Relaxed point defects in RbSbS3 (P21)

Each is one defect in a periodic cell, named by the atoms that it adds and removes. Nearby atoms may have rearranged, and its site needn't be the most stable one. Unless it was free, the lattice is the bulk crystal's, which may come from another functional.

One Sb vacancy (Rb12S36Sb11, net moment 1 μB), relaxed in r2SCAN+rVV10:
59
Lattice="5.9544 -7.6835 -8.0102 11.9088 0 -16.0203 2.3866 15.367 16.0214" pbc="T T T"
S 14.297 -1.502 -16.656
Rb 11.792 -0.069 -14.472
Rb 16.736 -0.003 -14.55
S 11.797 -4.868 -12.55
S 11.829 2.7 -12.485
S 16.597 2.724 -12.528
S 13.167 -3.353 -12.308
S 9.774 -0.724 -11.835
S 14.014 0.391 -11.716
Sb 8.074 0.015 -10.325
S 12.503 0.049 -10.164
Sb 7.48 -7.499 -9.998
Rb 10.579 -3.575 -9.679
Rb 10.71 3.865 -9.512
Rb 15.411 3.857 -9.528
S 17.877 6.155 -8.71
S 13.151 6.262 -8.662
S 8.256 -1.508 -8.503
S 12.99 2.31 -7.425
S 8.242 2.374 -7.404
Rb 5.91 0.032 -6.596
Rb 10.633 0.045 -6.613
Rb 15.593 7.624 -6.474
Sb 13.837 3.982 -6.051
Sb 9.05 4.065 -6.037
S 15.401 10.515 -4.642
S 10.638 2.799 -4.526
S 12.017 4.314 -4.306
S 8.115 0.463 -3.809
S 3.34 0.45 -3.75
S 13.016 8.188 -3.618
S 4.733 -1.047 -3.529
S 14.359 6.634 -3.524
S 9.484 6.671 -3.486
Sb 6.318 0.237 -2.034
Sb 11.155 7.938 -1.934
Rb 9.502 3.759 -1.53
Rb 14.281 11.431 -1.533
S 7.223 6.398 -0.892
S 11.847 6.164 -0.61
S 6.949 2.544 0.54
S 11.763 10.08 0.634
S 2.266 2.259 0.682
Rb 9.532 7.692 1.544
Sb 3.094 3.999 1.98
Sb 7.802 4.144 1.998
Sb 12.554 11.785 2.025
S 9.397 10.377 3.501
S 1.295 4.212 3.786
S 6.039 4.232 3.823
S 10.713 11.962 3.756
S 6.92 8.049 4.187
S 3.515 6.616 4.421
S 8.309 6.57 4.503
Sb 5.113 7.839 5.955
Rb 8.324 11.553 6.497
S 5.899 10.019 8.588
Sb 6.759 11.676 9.977
S 4.906 11.972 11.686
